Relaxed structures from a DFT study of an O vacancy near the interface of Hf0.5Zr0.5O2/SiO2 on Si(001)

They can include metastable forms and reference structures, such as a clean host or a free molecule. Learned potentials proposed many of the starting structures, and made any amorphous part.

A periodic cell (H8Hf34O259Si244Zr32), relaxed in HSE06:
577
Lattice="10.8885 10.8885 0 -10.8885 10.8885 0 1.0861 -0.355 38.0228" pbc="T T T"
O -2.56 8.111 0.222
O -8.031 13.611 0.159
O 2.861 13.617 0.161
O -2.562 18.995 0.216
Si -1.419 9.265 0.276
Si -6.854 14.735 0.295
Si 4.037 14.741 0.284
Si -1.424 20.152 0.266
Si 1.597 1.726 0.423
Si 2.014 7.052 0.38
Si -6.776 9.39 0.44
Si 4.114 9.388 0.437
Si 1.605 12.613 0.407
Si 2.012 17.943 0.388
Si -3.675 6.969 0.51
Si -3.677 17.853 0.504
Si -1.709 3.572 0.623
Si -3.379 12.682 0.582
Si 7.504 12.685 0.576
Si -1.706 14.459 0.623
Si 0.251 8.146 1.554
Si -8.057 10.943 1.63
Si 2.835 10.944 1.625
Si 0.247 19.037 1.554
Si 3.03 5.457 1.724
Si -2.404 10.903 1.723
Si 8.481 10.903 1.713
Si -5.213 13.667 1.668
Si 5.673 13.671 1.664
Si 3.032 16.346 1.723
Si -2.571 5.382 1.814
Si -5.248 8.19 1.756
Si 5.642 8.187 1.752
Si 0.11 13.643 1.849
Si -2.571 16.27 1.811
Si 0.104 2.76 1.859
Si -1.094 6.793 3.004
Si -9.358 9.534 3.005
Si 1.535 9.535 3.003
Si -6.615 12.267 2.987
Si 4.275 12.268 2.983
Si -1.096 17.682 3.003
Si 1.562 4.156 3.073
Si -6.544 6.798 3.132
Si 4.345 6.798 3.131
Si -3.851 9.569 3.055
Si 7.038 9.569 3.05
Si 1.563 15.042 3.067
Si -1.105 1.29 3.192
Si -3.962 4.105 3.165
Si -1.099 12.181 3.193
Si -3.961 14.994 3.165
Si -2.537 2.706 4.44
Si 0.217 5.487 4.447
Si -7.974 8.19 4.39
Si -2.478 8.163 4.376
Si 2.916 8.19 4.389
Si -5.255 10.914 4.39
Si 5.633 10.915 4.386
Si -7.958 13.628 4.384
Si -2.535 13.595 4.44
Si 2.931 13.628 4.381
Si 0.218 16.374 4.442
Si -2.48 19.053 4.375
Si -5.243 5.466 4.542
Si -10.632 10.836 4.498
Si 0.26 10.835 4.498
Si -5.243 16.354 4.542
Si -1.154 4.09 5.776
Si 4.254 4.081 5.808
Si -3.828 6.835 5.808
Si 1.572 6.845 5.784
Si -6.601 9.543 5.765
Si -1.148 9.497 5.799
Si 4.289 9.543 5.763
Si -9.282 12.26 5.79
Si -3.903 12.251 5.783
Si 1.609 12.26 5.79
Si 6.984 12.251 5.783
Si -1.153 14.98 5.775
Si 4.254 14.969 5.806
Si -3.829 17.724 5.807
Si 1.571 17.732 5.782
Si -1.15 20.385 5.799
Si 0.215 2.728 7.135
Si 2.913 5.473 7.14
Si -5.225 8.191 7.141
Si 5.664 8.192 7.14
Si -2.523 10.885 7.117
Si 8.365 10.886 7.117
Si -5.248 13.617 7.143
Si 0.216 13.617 7.134
Si 5.64 13.617 7.143
Si 2.913 16.361 7.139
Si -2.493 5.448 7.168
Si 0.21 8.158 7.169
Si -7.935 10.906 7.163
Si 2.955 10.907 7.162
Si -2.493 16.337 7.166
Si 0.21 19.046 7.167
Si -1.171 1.363 8.478
Si -3.887 4.082 8.5
Si 1.562 4.116 8.493
Si -6.592 6.811 8.493
Si -1.142 6.807 8.54
Si 4.297 6.811 8.493
Si -9.315 9.529 8.501
Si -3.859 9.548 8.505
Si 1.574 9.53 8.501
Si 7.029 9.548 8.505
Si -6.573 12.268 8.527
Si -1.17 12.251 8.477
Si 4.316 12.268 8.527
Si -3.887 14.971 8.5
Si 1.562 15.004 8.492
Si -1.142 17.696 8.539
Si 2.955 2.785 9.841
Si 0.171 10.87 9.83
Si 11.059 10.87 9.831
Si 2.955 13.674 9.841
Si -5.239 5.447 9.864
Si 0.212 5.443 9.89
Si 5.65 5.447 9.864
Si -7.934 8.182 9.861
Si -2.52 8.178 9.882
Si 2.954 8.182 9.861
Si 8.369 8.178 9.881
Si -5.193 10.913 9.873
Si 5.697 10.913 9.873
Si -2.538 13.597 9.857
Si 8.35 13.597 9.858
Si 0.212 16.332 9.889
Si 1.563 1.38 11.076
Si 1.562 12.269 11.075
Si -1.201 4.086 11.201
Si -3.9 6.818 11.223
Si 1.588 6.823 11.221
Si 6.989 6.818 11.222
Si -6.531 9.535 11.202
Si 4.358 9.535 11.201
Si -1.201 14.975 11.199
Si 1.588 17.711 11.221
Si 4.317 4.108 11.273
Si -1.181 9.541 11.267
Si 9.708 9.541 11.267
Si -3.86 12.249 11.29
Si 7.029 12.249 11.291
Si 4.317 14.996 11.274
Si 0.175 2.655 12.437
Si -7.92 10.975 12.405
Si 2.969 10.976 12.403
Si 0.175 13.544 12.436
Si -2.55 5.466 12.578
Si 2.968 5.52 12.61
Si -5.205 8.182 12.638
Si 0.221 8.176 12.58
Si 5.684 8.181 12.637
Si -2.549 16.354 12.576
Si 2.967 16.408 12.611
Si 0.222 19.064 12.581
Si -2.556 10.852 12.701
Si 8.333 10.852 12.701
Si -5.21 13.622 12.661
Si 5.678 13.622 12.662
Si 1.533 4.046 13.71
Si -9.22 9.607 13.748
Si 1.67 9.608 13.744
Si 1.532 14.934 13.709
Si -1.158 6.821 13.933
Si -6.609 12.207 13.93
Si -1.102 12.214 13.931
Si 4.279 12.206 13.93
Si 9.787 12.214 13.932
Si -1.158 17.709 13.931
Si -3.875 15.016 14.028
Si 7.012 15.015 14.03
Si -6.634 6.926 14.056
Si 4.255 6.924 14.055
Si -3.881 9.481 14.155
Si 7.007 9.481 14.154
Si 2.623 2.525 15.071
Si 0.045 5.183 15.067
Si 2.622 13.412 15.07
Si 0.045 16.071 15.065
Si 0.565 0.189 15.167
Si -2.164 2.972 15.192
Si -7.607 8.784 15.222
Si 3.281 8.782 15.219
Si -5.788 10.408 15.231
Si 5.099 10.406 15.23
Si 0.564 11.077 15.163
Si -2.164 13.861 15.193
Si -5.033 5.772 15.324
Si 5.858 5.771 15.323
Si -2.644 7.849 15.474
Si 8.245 7.849 15.472
O 1.565 1.401 15.602
O 1.564 12.288 15.602
O -1.048 4.088 15.668
O -1.048 14.977 15.668
O -3.823 6.769 15.773
O 7.066 6.769 15.773
H 0.828 5.806 16.155
H 0.829 16.696 16.152
O 3.045 3.332 16.416
O 3.047 14.221 16.413
O -2.72 13.1 16.527
O 8.173 13.097 16.528
O 0.323 10.256 16.564
H -5.509 10.835 16.631
H 5.378 10.834 16.631
O 0.328 21.151 16.572
O 5.132 5.404 16.733
O 2.5 8.665 16.689
O 5.129 16.3 16.737
O 2.504 19.56 16.694
O -1.976 8.105 16.963
O -1.973 18.997 16.958
Si 1.296 9.375 17.536
Si 1.3 20.268 17.544
O -4.415 14.443 17.934
O 6.478 14.449 17.924
Si 2.584 3.397 17.964
O -0.846 5.939 18.009
Si -3.024 13.623 18.027
Si 7.865 13.624 18.025
Si 2.584 14.287 17.959
O -0.845 16.831 18.004
O 1.068 4.005 18.091
Si 5.314 4.657 18.143
O 1.069 14.898 18.085
Si 5.316 15.546 18.143
Si -1.093 7.528 18.208
O 0.345 8.266 18.225
Si -1.091 18.419 18.204
O 0.347 19.156 18.226
O -1.664 3.502 18.504
O -1.664 14.393 18.5
O 3.823 4.22 18.638
O -8.233 12.807 18.585
O 2.647 12.809 18.58
O 3.826 15.105 18.637
Si -0.386 15.41 18.65
Si -0.386 4.519 18.655
O -8.911 10.277 18.707
O 1.975 10.276 18.695
O -3.404 12.409 18.996
O 7.474 12.414 18.994
O -4.955 5.58 19.324
O 5.93 5.584 19.32
Si -8.824 11.664 19.542
Si 2.057 11.662 19.531
O -1.856 7.771 19.647
O -1.858 18.662 19.641
O 0.558 1.265 19.919
O 0.551 12.146 19.915
O -4.238 10.109 20.007
O 6.651 10.112 20.007
O -0.172 4.755 20.231
O -0.171 15.644 20.225
Si -3.362 11.461 20.289
Si 7.529 11.462 20.284
O -1.773 11.15 20.495
O 9.119 11.156 20.483
Si -4.514 5.22 20.841
Si -4.519 16.113 20.838
O -7.956 11.508 20.889
O 2.93 11.501 20.874
Si -0.503 1.04 21.088
O -3.067 4.581 21.126
Si -0.505 11.924 21.091
O -3.071 15.472 21.118
Si -1.681 8.015 21.246
Si -1.68 18.905 21.239
Hf -4.889 8.824 21.332
Hf 5.998 8.829 21.334
O -4.53 6.692 21.538
O 6.356 6.698 21.531
O -5.609 15.08 21.483
O 5.283 15.075 21.484
O -0.507 8.967 21.627
O -0.508 19.86 21.618
O 3.261 5.791 21.728
O -3.824 12.13 21.674
O 7.074 12.133 21.671
O 3.26 16.676 21.721
Zr -1.168 15.375 21.841
O -0.857 2.428 21.919
Zr -1.163 4.491 21.85
O -6.735 8.262 21.939
O -0.855 13.314 21.92
O 4.154 8.266 21.951
O 7.862 8.594 22.048
O -1.556 6.612 22.106
O -3.027 8.592 22.053
O -1.555 17.502 22.096
O 2.856 3.18 22.217
O 1.563 7.718 22.211
O 2.852 14.065 22.201
Si 3.891 15.281 22.241
O 1.562 18.607 22.199
Si 3.893 4.398 22.251
O 0.147 0.302 22.379
Si 3.028 7.215 22.436
O 0.152 11.188 22.379
Si 3.026 18.102 22.426
O -5.451 10.275 22.626
O 5.43 10.286 22.621
Hf -7.753 11.962 22.802
Hf 3.132 11.955 22.783
O 0.395 4.809 23.2
Zr 0.698 9.252 23.171
O 0.395 15.696 23.184
Zr 0.699 20.142 23.162
O -8.294 9.998 23.315
O 2.595 10 23.32
Zr -3.302 6.656 23.376
Zr -3.302 17.546 23.366
Hf -4.303 11.766 23.571
Hf 6.586 11.778 23.564
O -6.003 12.832 23.611
O 4.874 12.83 23.598
O 1.591 1.85 23.768
O 1.596 12.73 23.762
O 3.846 4.621 23.906
O -4.416 5.035 23.89
O 3.846 15.5 23.898
O -4.419 15.929 23.874
Hf -0.45 1.58 23.983
O -2.031 4.899 23.991
Hf -0.447 12.459 23.988
O -2.474 12.886 24.044
O -2.031 15.783 23.973
O 3.35 7.231 24.105
O -5.009 7.627 24.109
O 5.885 7.632 24.109
O 8.414 12.906 24.051
O 3.348 18.115 24.095
Hf 1.851 3.853 24.236
Zr -6.445 9.224 24.176
Zr 4.447 9.228 24.178
Hf 1.844 14.737 24.221
O 0.584 7.853 24.732
O 0.582 18.746 24.718
Zr -0.461 6.047 24.796
O -2.168 7.467 24.846
O -0.252 10.656 24.8
O 10.632 10.671 24.801
Zr -0.458 16.934 24.776
O -2.16 18.348 24.832
O -4.649 10.182 24.948
O 6.262 10.187 24.929
Hf 5.047 5.946 25.049
Hf 5.032 16.833 25.041
O -7.178 11.233 25.131
O 3.732 11.22 25.143
Zr -3.376 14.526 25.074
Zr 7.514 14.534 25.104
O 0.113 3.084 25.321
O 0.12 13.97 25.311
O 1.385 5.501 25.515
O 1.392 16.392 25.488
O -4.313 12.596 25.569
O 6.568 12.611 25.557
Zr 4.531 13.108 25.745
Zr -6.349 13.101 25.776
O 2.707 13.921 25.947
O 2.709 3.03 25.956
O -5.298 14.928 25.986
O 5.579 14.935 25.994
Hf 2.159 7.336 26.078
O -7.189 8.79 26.082
O 3.713 8.787 26.092
Hf 2.146 18.23 26.067
O -4.192 6.29 26.393
O 6.715 6.278 26.382
O 3.764 6.057 26.573
O -2.258 9.767 26.592
O 8.644 9.757 26.577
O 3.759 16.959 26.572
O -1.113 6.009 26.67
O -1.084 16.9 26.657
Hf 8.32 7.581 26.843
Hf -0.346 10.454 26.85
Hf 10.546 10.467 26.849
Zr 6.856 10.63 26.799
Zr -4.055 10.654 26.818
O 1.469 0.798 26.929
Hf -2.581 7.6 26.852
O 1.283 9.136 26.947
O 1.474 11.679 26.918
O 1.271 20.031 26.939
O -2.932 3.758 27.027
Zr -7.86 10.488 26.977
Zr 3.029 10.482 26.987
O -2.893 14.645 26.971
O -0.936 12.366 27.128
O -0.944 1.491 27.153
Hf 0.929 2.735 27.227
Hf 0.943 13.617 27.224
O -6.173 11.794 27.403
O 4.717 11.826 27.403
O -4.356 8.821 27.636
O 6.543 8.806 27.619
Zr -4.412 4.966 27.957
Zr -4.376 15.818 27.954
O 1.916 6.899 28.122
O -0.924 7.929 28.114
O 1.875 17.776 28.1
O -0.924 18.815 28.112
O -3.609 12.044 28.239
O 7.303 12.025 28.207
O -0.503 3.937 28.276
O -0.486 14.816 28.262
O 2.249 3.782 28.398
O 2.264 14.661 28.39
Hf -2.002 13.403 28.463
Hf 8.879 13.404 28.49
O -5.966 14.562 28.519
O 4.909 14.581 28.53
Zr 3.366 5.486 28.567
O -2.871 6.167 28.628
Zr 3.336 16.386 28.564
O -2.845 17.057 28.605
Hf -0.934 5.877 28.835
Hf -0.911 16.759 28.824
O -5.697 6.432 28.923
O 5.22 6.41 28.912
O -0.254 10.345 28.939
O 10.614 10.344 28.94
O -8.114 9.714 28.958
O 2.779 9.745 28.973
Zr 0.83 8.528 29.067
Zr 0.817 19.419 29.062
Zr 5.614 12.773 29.19
Zr -5.275 12.786 29.277
O 0.918 1.876 29.438
O 0.956 12.761 29.442
Hf 5.796 8.333 29.459
Hf -5.115 8.357 29.474
O -3.578 14.361 29.486
O 7.218 14.261 29.562
O -5.481 10.484 29.709
O 5.442 10.473 29.681
O -7.148 12.405 29.967
O 3.808 12.422 29.988
O 0.184 6.944 30.2
O 0.188 17.835 30.196
Hf 2.355 2.971 30.285
O -1.609 12.765 30.339
Hf 2.399 13.868 30.293
O 9.266 12.773 30.36
O 2.854 16.022 30.436
O 2.906 5.106 30.451
O -3.515 8.214 30.472
O 7.397 8.188 30.456
Hf -7.278 10.379 30.598
Hf 3.663 10.384 30.603
Zr 0.034 11.389 30.668
Zr 10.879 11.39 30.67
O -1.359 4.671 30.819
O -1.296 15.536 30.827
O -6.459 8.505 30.99
O 4.441 8.485 30.965
O 0.895 9.367 30.98
O 0.891 20.256 30.978
O -5.038 13.409 31.334
Zr -2.945 14.149 31.489
Zr 7.874 14.156 31.522
O 1.965 0.872 31.681
O 1.048 3.699 31.723
O 2.038 11.752 31.663
O 1.103 14.544 31.765
Si -0.319 4.506 32.034
Si -3.169 8.428 32.032
Si 7.737 8.39 32.019
Si -0.26 15.372 32.048
O 3.613 14.319 32.076
O 3.5 3.389 32.151
O -3.808 4.988 32.17
Hf 0.276 7.874 32.236
O -3.794 15.836 32.176
Hf 0.299 18.736 32.228
O 2.408 7.235 32.348
O -1.71 7.867 32.287
O 2.423 18.106 32.348
O -1.693 18.727 32.28
O 7.482 9.935 32.386
O -3.395 9.981 32.39
O -0.982 11.027 32.376
O 9.867 11.04 32.38
Si 5.033 13.568 32.467
Zr 2.512 5.2 32.55
O 7.709 12.56 32.644
Si -6.058 13.504 32.601
Zr 2.584 16.062 32.568
O 0.339 5.819 32.695
O -3.063 12.615 32.712
O 0.384 16.692 32.694
O -7.676 9.862 32.776
O 3.322 9.895 32.78
O -4.368 7.631 32.875
O 6.532 7.597 32.853
O 4.361 12.093 32.915
O 4.752 5.972 33.044
Hf 4.079 7.974 33.038
Si 8.383 11.138 33
Si -2.456 11.158 33.013
O -6.624 12.023 32.977
Hf -6.825 7.985 33.053
Si -8.135 11.385 33.074
Si 2.87 11.439 33.055
O 4.748 16.882 33.055
O -1.119 3.598 33.157
Si -4.498 5.98 33.21
Si 6.396 5.953 33.195
O -1.084 14.483 33.163
O -5.459 14.217 33.939
O 5.443 14.286 33.935
O 0.305 8.725 34.025
O 0.302 19.602 34.016
O 1.93 0.798 34.393
O 2.006 11.714 34.358
O 2.446 5.247 34.504
O 2.454 16.134 34.517
O -3.681 5.865 34.611
O -2.622 10.975 34.633
O 8.228 10.987 34.619
O -3.687 16.731 34.608
Si -0.892 3.447 34.816
Si -0.878 14.33 34.821
O 3.437 7.652 34.897
O 3.421 18.549 34.913
O 0.63 2.893 35.169
O 0.64 13.771 35.172
O -2.075 13.402 35.342
O 8.798 13.403 35.319
O -1.62 18.352 35.34
O 3.492 2.543 35.425
O -1.243 4.916 35.376
O -1.608 7.47 35.351
O 3.498 13.476 35.43
Si 5.121 13.737 35.434
O -1.24 15.8 35.376
Si 1.964 1.959 35.533
Si 2.467 6.497 35.53
Si -0.12 8.155 35.462
Si 1.991 12.855 35.518
Si -5.772 13.693 35.466
Si 2.456 17.385 35.539
Si -0.131 19.035 35.452
Si -2.384 6.07 35.577
Si -3.064 12.149 35.649
Si 7.799 12.16 35.642
O -4.675 12.478 35.602
O 6.199 12.501 35.592
Si -2.389 16.947 35.57
O 0.962 7.015 35.829
O 0.946 17.894 35.829
O -0.077 9.233 36.705
O -5.448 14.69 36.715
O 5.448 14.708 36.714
O -0.086 20.117 36.694
O 1.879 1.264 36.994
O 2.895 5.921 36.988
O 1.902 12.142 36.973
O 2.882 16.814 36.998
O -3.003 6.002 37.075
O 8.149 11.709 37.142
O -3.006 16.884 37.07
H 5.847 9.605 37.249
O -2.732 11.697 37.153
H -0.148 3.642 37.314
H -5.044 9.608 37.252
H -0.15 14.528 37.312
O -6.776 7.907 37.992
O 4.113 7.906 37.988
